Relaxed structures from a DFT study of octafluorocyclobutane adsorbed on bare Si(100), with buckled dimers (p(2×2))

They can include metastable forms and reference structures, such as a clean host or a free molecule. Learned potentials proposed many of the starting structures, and made any amorphous part.

A slab (C4F8H16Si56), relaxed in r2SCAN+rVV10 with the first 32 atoms held:
84
Lattice="10.8715 0 0 0 10.8715 0 0 0 30" pbc="T T F"
H 0.814 0.797 5.007
H 6.227 0.815 5
H 1.92 1.904 5.007
H 7.338 1.927 5
H 3.515 3.532 5.007
H 8.969 3.509 5
H 4.622 4.638 5.007
H 10.08 4.62 5
H 6.25 6.233 5.007
H 0.791 6.251 5
H 7.356 7.339 5.007
H 1.903 7.362 5
H 3.533 8.945 5
H 8.951 8.968 5.007
H 4.644 10.056 5
H 10.057 10.074 5.007
Si 0 0 5.929
Si 5.436 0 5.929
Si 2.718 2.718 5.929
Si 8.154 2.718 5.929
Si 0 5.436 5.929
Si 5.436 5.436 5.929
Si 2.718 8.154 5.929
Si 8.154 8.154 5.929
Si 4.077 1.359 7.287
Si 9.513 1.359 7.287
Si 1.359 4.077 7.287
Si 6.795 4.077 7.287
Si 4.077 6.795 7.287
Si 9.513 6.795 7.287
Si 1.359 9.513 7.287
Si 6.795 9.513 7.287
Si 8.146 0.009 8.645
Si 5.484 2.67 8.642
Si 10.825 2.766 8.642
Si 2.708 5.444 8.645
Si 8.163 5.428 8.645
Si 0.047 8.105 8.643
Si 5.388 8.203 8.641
Si 2.727 10.862 8.645
Si 1.335 1.382 9.899
Si 4.098 4.05 9.899
Si 6.769 6.82 9.899
Si 9.534 9.486 9.901
Si 6.819 1.337 10.1
Si 9.491 4.1 10.101
Si 1.379 6.769 10.101
Si 4.054 9.535 10.101
Si 10.87 -0.001 11.224
Si 2.718 2.714 11.228
Si 5.432 5.435 11.222
Si 8.153 8.151 11.23
Si 8.153 2.721 11.508
Si 10.87 5.434 11.515
Si 2.718 8.149 11.505
Si 5.439 10.87 11.507
Si 9.659 1.356 12.756
Si 4.091 1.514 12.761
Si 1.358 3.919 12.763
Si 6.644 4.086 12.753
Si 4.225 6.792 12.759
Si 9.513 6.946 12.768
Si 6.785 9.355 12.764
Si 1.21 9.508 12.752
Si 2.036 0.688 13.481
Si 3.417 4.732 13.495
Si 7.449 6.146 13.495
Si 8.844 10.17 13.488
Si 0.458 2.246 14.202
Si 5 3.169 14.221
Si 5.867 7.71 14.228
Si 10.422 8.611 14.211
F 8.975 4.302 15.574
F 0.494 5.525 15.738
C 9.497 4.412 16.803
F 8.471 6.594 16.809
C 0.104 4.941 16.884
F 1.023 4.073 17.294
F 9.325 3.275 17.48
C 9.021 5.67 17.613
F 0.035 7.254 17.736
C 10.517 6.001 17.951
F 8.224 5.43 18.65
F 10.84 5.62 19.194

A slab (C4F8H16Si56), relaxed in r2SCAN+rVV10 with the first 32 atoms held:
84
Lattice="10.8715 0 0 0 10.8715 0 0 0 30" pbc="T T F"
H 0.814 0.797 5.007
H 6.227 0.815 5
H 1.92 1.904 5.007
H 7.338 1.927 5
H 3.515 3.532 5.007
H 8.969 3.509 5
H 4.622 4.638 5.007
H 10.08 4.62 5
H 6.25 6.233 5.007
H 0.791 6.251 5
H 7.356 7.339 5.007
H 1.903 7.362 5
H 3.533 8.945 5
H 8.951 8.968 5.007
H 4.644 10.056 5
H 10.057 10.074 5.007
Si 0 0 5.929
Si 5.436 0 5.929
Si 2.718 2.718 5.929
Si 8.154 2.718 5.929
Si 0 5.436 5.929
Si 5.436 5.436 5.929
Si 2.718 8.154 5.929
Si 8.154 8.154 5.929
Si 4.077 1.359 7.287
Si 9.513 1.359 7.287
Si 1.359 4.077 7.287
Si 6.795 4.077 7.287
Si 4.077 6.795 7.287
Si 9.513 6.795 7.287
Si 1.359 9.513 7.287
Si 6.795 9.513 7.287
Si 8.145 0.009 8.645
Si 5.484 2.67 8.642
Si 10.823 2.766 8.641
Si 2.71 5.446 8.644
Si 8.163 5.427 8.644
Si 0.049 8.107 8.643
Si 5.388 8.201 8.642
Si 2.727 10.863 8.645
Si 1.334 1.384 9.9
Si 4.103 4.054 9.899
Si 6.771 6.818 9.899
Si 9.538 9.489 9.901
Si 6.816 1.334 10.1
Si 9.49 4.099 10.1
Si 1.385 6.774 10.101
Si 4.053 9.534 10.101
Si 0.001 0 11.229
Si 2.719 2.721 11.223
Si 5.439 5.434 11.227
Si 8.153 8.154 11.224
Si 5.432 0 11.508
Si 8.154 2.715 11.506
Si 0.005 5.435 11.504
Si 2.719 8.154 11.514
Si 9.669 1.367 12.763
Si 4.068 1.508 12.756
Si 1.361 3.927 12.76
Si 6.639 4.062 12.761
Si 4.233 6.794 12.762
Si 9.517 6.943 12.751
Si 6.795 9.365 12.756
Si 1.206 9.512 12.765
Si 2.007 0.704 13.494
Si 3.421 4.736 13.495
Si 7.466 6.116 13.482
Si 8.853 10.18 13.486
Si 0.442 2.285 14.228
Si 4.985 3.154 14.221
Si 5.907 7.692 14.201
Si 10.413 8.602 14.209
F 3.803 9.983 15.56
F 2.582 7.591 15.725
C 3.69 9.463 16.789
F 1.501 10.471 16.782
C 3.167 7.982 16.871
F 4.039 7.066 17.277
F 4.823 9.641 17.472
C 2.426 9.934 17.593
F 0.856 8.038 17.733
C 2.107 8.437 17.939
F 2.657 10.741 18.625
F 2.498 8.125 19.182

A slab (C4F8H16Si56), relaxed in r2SCAN+rVV10 with the first 32 atoms held:
84
Lattice="10.8715 0 0 0 10.8715 0 0 0 30" pbc="T T F"
H 0.814 0.797 5.007
H 6.227 0.815 5
H 1.92 1.904 5.007
H 7.338 1.927 5
H 3.515 3.532 5.007
H 8.969 3.509 5
H 4.622 4.638 5.007
H 10.08 4.62 5
H 6.25 6.233 5.007
H 0.791 6.251 5
H 7.356 7.339 5.007
H 1.903 7.362 5
H 3.533 8.945 5
H 8.951 8.968 5.007
H 4.644 10.056 5
H 10.057 10.074 5.007
Si 0 0 5.929
Si 5.436 0 5.929
Si 2.718 2.718 5.929
Si 8.154 2.718 5.929
Si 0 5.436 5.929
Si 5.436 5.436 5.929
Si 2.718 8.154 5.929
Si 8.154 8.154 5.929
Si 4.077 1.359 7.287
Si 9.513 1.359 7.287
Si 1.359 4.077 7.287
Si 6.795 4.077 7.287
Si 4.077 6.795 7.287
Si 9.513 6.795 7.287
Si 1.359 9.513 7.287
Si 6.795 9.513 7.287
Si 8.145 0.01 8.645
Si 5.484 2.67 8.641
Si 10.824 2.766 8.643
Si 2.709 5.445 8.646
Si 8.162 5.428 8.645
Si 0.047 8.107 8.642
Si 5.388 8.202 8.642
Si 2.727 10.862 8.644
Si 1.335 1.382 9.898
Si 4.103 4.052 9.899
Si 6.77 6.82 9.901
Si 9.537 9.49 9.9
Si 6.818 1.338 10.101
Si 9.491 4.102 10.101
Si 1.381 6.774 10.101
Si 4.053 9.535 10.101
Si -0.001 0.002 11.228
Si 2.719 2.715 11.221
Si 5.435 5.437 11.228
Si 8.153 8.157 11.226
Si 5.433 0.002 11.508
Si 8.152 2.724 11.509
Si 0.001 5.438 11.511
Si 2.717 8.153 11.511
Si 9.664 1.368 12.759
Si 4.081 1.515 12.762
Si 1.365 3.924 12.752
Si 6.643 4.078 12.765
Si 4.227 6.795 12.763
Si 9.511 6.95 12.76
Si 6.787 9.362 12.76
Si 1.209 9.515 12.762
Si 2.022 0.702 13.492
Si 3.424 4.731 13.49
Si 7.453 6.139 13.497
Si 8.843 10.184 13.486
Si 0.452 2.274 14.211
Si 4.995 3.16 14.228
Si 5.879 7.709 14.221
Si 10.413 8.614 14.208
F 1.604 6.037 15.693
F 10.359 5.456 15.767
C 0.575 5.706 16.495
F 2.093 3.923 17.253
C 0.976 4.594 17.53
F 1.036 7.892 17.535
C 0.406 6.729 17.675
F 10.84 3.748 17.773
F 9.99 6.926 17.985
C 1.098 5.698 18.641
F 2.374 6.023 18.885
F 0.459 5.449 19.781

A slab (C4F8H16Si56), relaxed in r2SCAN+rVV10 with the first 32 atoms held:
84
Lattice="10.8715 0 0 0 10.8715 0 0 0 30" pbc="T T F"
H 0.814 0.797 5.007
H 6.227 0.815 5
H 1.92 1.904 5.007
H 7.338 1.927 5
H 3.515 3.532 5.007
H 8.969 3.509 5
H 4.622 4.638 5.007
H 10.08 4.62 5
H 6.25 6.233 5.007
H 0.791 6.251 5
H 7.356 7.339 5.007
H 1.903 7.362 5
H 3.533 8.945 5
H 8.951 8.968 5.007
H 4.644 10.056 5
H 10.057 10.074 5.007
Si 0 0 5.929
Si 5.436 0 5.929
Si 2.718 2.718 5.929
Si 8.154 2.718 5.929
Si 0 5.436 5.929
Si 5.436 5.436 5.929
Si 2.718 8.154 5.929
Si 8.154 8.154 5.929
Si 4.077 1.359 7.287
Si 9.513 1.359 7.287
Si 1.359 4.077 7.287
Si 6.795 4.077 7.287
Si 4.077 6.795 7.287
Si 9.513 6.795 7.287
Si 1.359 9.513 7.287
Si 6.795 9.513 7.287
Si 8.145 0.009 8.645
Si 5.484 2.67 8.642
Si 10.824 2.766 8.641
Si 2.71 5.446 8.644
Si 8.163 5.427 8.644
Si 0.049 8.107 8.643
Si 5.388 8.201 8.642
Si 2.727 10.863 8.645
Si 1.334 1.384 9.9
Si 4.103 4.054 9.899
Si 6.771 6.818 9.899
Si 9.538 9.489 9.901
Si 6.816 1.334 10.1
Si 9.49 4.099 10.1
Si 1.385 6.774 10.101
Si 4.053 9.534 10.101
Si 0.001 0 11.229
Si 2.718 2.72 11.223
Si 5.439 5.434 11.227
Si 8.153 8.154 11.224
Si 5.432 0 11.508
Si 8.154 2.715 11.506
Si 0.005 5.435 11.504
Si 2.719 8.154 11.514
Si 9.669 1.367 12.763
Si 4.068 1.508 12.756
Si 1.361 3.927 12.76
Si 6.639 4.062 12.761
Si 4.233 6.794 12.762
Si 9.517 6.943 12.751
Si 6.795 9.365 12.756
Si 1.206 9.512 12.766
Si 2.007 0.704 13.494
Si 3.421 4.736 13.496
Si 7.466 6.116 13.482
Si 8.853 10.18 13.487
Si 0.442 2.285 14.228
Si 4.985 3.154 14.221
Si 5.906 7.692 14.201
Si 10.413 8.603 14.209
F 3.798 9.98 15.564
F 2.578 7.587 15.724
C 3.686 9.456 16.792
F 1.497 10.465 16.791
C 3.163 7.975 16.87
F 4.036 7.058 17.273
F 4.82 9.633 17.473
C 2.423 9.925 17.599
F 0.854 8.028 17.735
C 2.105 8.427 17.94
F 2.655 10.728 18.633
F 2.497 8.111 19.182

A slab (C4F8H16Si56), relaxed in r2SCAN+rVV10 with the first 32 atoms held:
84
Lattice="10.8715 0 0 0 10.8715 0 0 0 30" pbc="T T F"
H 0.814 0.797 5.007
H 6.227 0.815 5
H 1.92 1.904 5.007
H 7.338 1.927 5
H 3.515 3.532 5.007
H 8.969 3.509 5
H 4.622 4.638 5.007
H 10.08 4.62 5
H 6.25 6.233 5.007
H 0.791 6.251 5
H 7.356 7.339 5.007
H 1.903 7.362 5
H 3.533 8.945 5
H 8.951 8.968 5.007
H 4.644 10.056 5
H 10.057 10.074 5.007
Si 0 0 5.929
Si 5.436 0 5.929
Si 2.718 2.718 5.929
Si 8.154 2.718 5.929
Si 0 5.436 5.929
Si 5.436 5.436 5.929
Si 2.718 8.154 5.929
Si 8.154 8.154 5.929
Si 4.077 1.359 7.287
Si 9.513 1.359 7.287
Si 1.359 4.077 7.287
Si 6.795 4.077 7.287
Si 4.077 6.795 7.287
Si 9.513 6.795 7.287
Si 1.359 9.513 7.287
Si 6.795 9.513 7.287
Si 8.136 0.02 8.641
Si 5.483 2.672 8.64
Si 10.832 2.749 8.646
Si 2.712 5.444 8.645
Si 8.164 5.426 8.646
Si 0.044 8.112 8.638
Si 5.4 8.195 8.644
Si 2.724 10.862 8.648
Si 1.331 1.365 9.929
Si 4.104 4.052 9.902
Si 6.783 6.819 9.918
Si 9.53 9.5 9.884
Si 6.81 1.345 10.105
Si 9.488 4.084 10.087
Si 1.38 6.779 10.091
Si 4.065 9.538 10.089
Si 10.826 0.004 11.245
Si 2.723 2.718 11.233
Si 5.435 5.436 11.238
Si 8.145 8.197 11.22
Si 5.428 0.002 11.51
Si 8.154 2.723 11.515
Si 0.007 5.418 11.475
Si 2.736 8.151 11.489
Si 9.464 6.878 12.698
Si 6.825 9.4 12.749
Si 1.274 9.556 12.73
Si 9.624 1.333 12.773
Si 4.082 1.518 12.774
Si 1.363 3.937 12.752
Si 6.636 4.067 12.776
Si 4.227 6.801 12.768
Si 2.003 0.765 13.499
Si 3.416 4.745 13.501
Si 7.393 6.147 13.487
Si 10.31 8.696 13.932
Si 8.607 10.409 13.915
Si 0.414 2.303 14.188
Si 4.984 3.168 14.232
Si 5.874 7.752 14.194
F 10.684 8.244 15.432
F 8.206 10.745 15.442
F 0.527 10.696 16.649
F 9.58 1.743 17.206
C 0.002 10.629 17.899
F 9.752 8.345 18.087
C 9.762 9.65 18.112
C 9.799 0.862 18.203
C 8.838 10.594 18.339
F 7.56 10.589 18.598
F 1.04 10.579 18.756
F 10.038 1.581 19.322

A slab (C4F8H16Si56), relaxed in r2SCAN+rVV10 with the first 32 atoms held:
84
Lattice="10.8715 0 0 0 10.8715 0 0 0 30" pbc="T T F"
H 0.814 0.797 5.007
H 6.227 0.815 5
H 1.92 1.904 5.007
H 7.338 1.927 5
H 3.515 3.532 5.007
H 8.969 3.509 5
H 4.622 4.638 5.007
H 10.08 4.62 5
H 6.25 6.233 5.007
H 0.791 6.251 5
H 7.356 7.339 5.007
H 1.903 7.362 5
H 3.533 8.945 5
H 8.951 8.968 5.007
H 4.644 10.056 5
H 10.057 10.074 5.007
Si 0 0 5.929
Si 5.436 0 5.929
Si 2.718 2.718 5.929
Si 8.154 2.718 5.929
Si 0 5.436 5.929
Si 5.436 5.436 5.929
Si 2.718 8.154 5.929
Si 8.154 8.154 5.929
Si 4.077 1.359 7.287
Si 9.513 1.359 7.287
Si 1.359 4.077 7.287
Si 6.795 4.077 7.287
Si 4.077 6.795 7.287
Si 9.513 6.795 7.287
Si 1.359 9.513 7.287
Si 6.795 9.513 7.287
Si 8.147 0.011 8.645
Si 5.47 2.678 8.646
Si 10.828 2.762 8.639
Si 2.708 5.442 8.647
Si 8.161 5.429 8.646
Si 0.041 8.118 8.645
Si 5.39 8.2 8.639
Si 2.737 10.854 8.64
Si 1.347 1.377 9.886
Si 4.085 4.051 9.926
Si 6.77 6.821 9.902
Si 9.539 9.506 9.92
Si 6.809 1.338 10.086
Si 9.494 4.096 10.094
Si 1.379 6.777 10.088
Si 4.061 9.527 10.102
Si 2.723 2.677 11.24
Si 5.439 5.437 11.238
Si 8.155 8.156 11.232
Si 0.047 10.863 11.229
Si 5.448 0 11.502
Si 8.138 2.726 11.489
Si 10.861 5.45 11.493
Si 2.717 8.139 11.501
Si 9.603 1.31 12.714
Si 1.397 3.988 12.733
Si 1.247 9.527 12.749
Si 4.059 1.468 12.753
Si 6.649 4.081 12.768
Si 4.234 6.806 12.769
Si 9.502 6.943 12.759
Si 6.782 9.353 12.767
Si 3.475 4.729 13.489
Si 7.447 6.141 13.518
Si 8.863 10.106 13.482
Si 2.287 0.427 13.897
Si 0.582 2.124 13.926
Si 5.001 3.13 14.193
Si 5.867 7.721 14.24
Si 10.459 8.581 14.19
F 2.651 0.061 15.422
F 0.22 2.441 15.469
F 10.014 4.986 15.565
F 8.229 2.358 15.725
F 7.987 5.509 16.137
C 9.025 4.668 16.425
C 8.679 3.228 16.592
C 9.01 3.192 17.889
C 9.427 4.632 17.941
F 10.729 4.874 18.176
F 8.711 5.447 18.738
F 9.013 2.274 18.813

A slab (C4F8H16Si56), relaxed in r2SCAN+rVV10 with the first 32 atoms held:
84
Lattice="10.8715 0 0 0 10.8715 0 0 0 30" pbc="T T F"
H 0.814 0.797 5.007
H 6.227 0.815 5
H 1.92 1.904 5.007
H 7.338 1.927 5
H 3.515 3.532 5.007
H 8.969 3.509 5
H 4.622 4.638 5.007
H 10.08 4.62 5
H 6.25 6.233 5.007
H 0.791 6.251 5
H 7.356 7.339 5.007
H 1.903 7.362 5
H 3.533 8.945 5
H 8.951 8.968 5.007
H 4.644 10.056 5
H 10.057 10.074 5.007
Si 0 0 5.929
Si 5.436 0 5.929
Si 2.718 2.718 5.929
Si 8.154 2.718 5.929
Si 0 5.436 5.929
Si 5.436 5.436 5.929
Si 2.718 8.154 5.929
Si 8.154 8.154 5.929
Si 4.077 1.359 7.287
Si 9.513 1.359 7.287
Si 1.359 4.077 7.287
Si 6.795 4.077 7.287
Si 4.077 6.795 7.287
Si 9.513 6.795 7.287
Si 1.359 9.513 7.287
Si 6.795 9.513 7.287
Si 8.146 0.01 8.646
Si 5.47 2.677 8.644
Si 10.828 2.762 8.639
Si 2.709 5.443 8.646
Si 8.161 5.43 8.645
Si 0.042 8.12 8.644
Si 5.391 8.199 8.642
Si 2.736 10.853 8.641
Si 1.344 1.375 9.885
Si 4.086 4.05 9.921
Si 6.771 6.821 9.906
Si 9.539 9.504 9.921
Si 6.804 1.334 10.086
Si 9.493 4.097 10.092
Si 1.385 6.785 10.086
Si 4.062 9.527 10.105
Si 2.725 2.675 11.233
Si 5.437 5.433 11.235
Si 8.156 8.154 11.239
Si 0.043 10.865 11.23
Si 5.441 0 11.511
Si 8.133 2.723 11.481
Si 10.868 5.457 11.482
Si 2.719 8.147 11.511
Si 9.596 1.316 12.71
Si 1.404 3.995 12.714
Si 4.049 1.472 12.761
Si 6.645 4.07 12.763
Si 4.236 6.799 12.769
Si 9.521 6.944 12.765
Si 6.788 9.358 12.774
Si 1.245 9.54 12.758
Si 3.48 4.723 13.493
Si 7.469 6.122 13.494
Si 8.863 10.115 13.493
Si 2.255 0.461 13.904
Si 0.55 2.168 13.931
Si 5.005 3.123 14.201
Si 5.899 7.691 14.212
Si 10.463 8.59 14.2
F 2.604 0.091 15.436
F 0.151 2.565 15.436
F 2.751 7.86 15.743
C 2.96 8.489 16.877
F 4.95 9.883 16.869
C 4.231 8.948 17.523
C 2.167 8.965 17.843
F 5.09 7.988 17.922
F 0.879 8.996 18.047
C 3.299 9.514 18.658
F 3.341 10.853 18.802
F 3.493 8.969 19.875
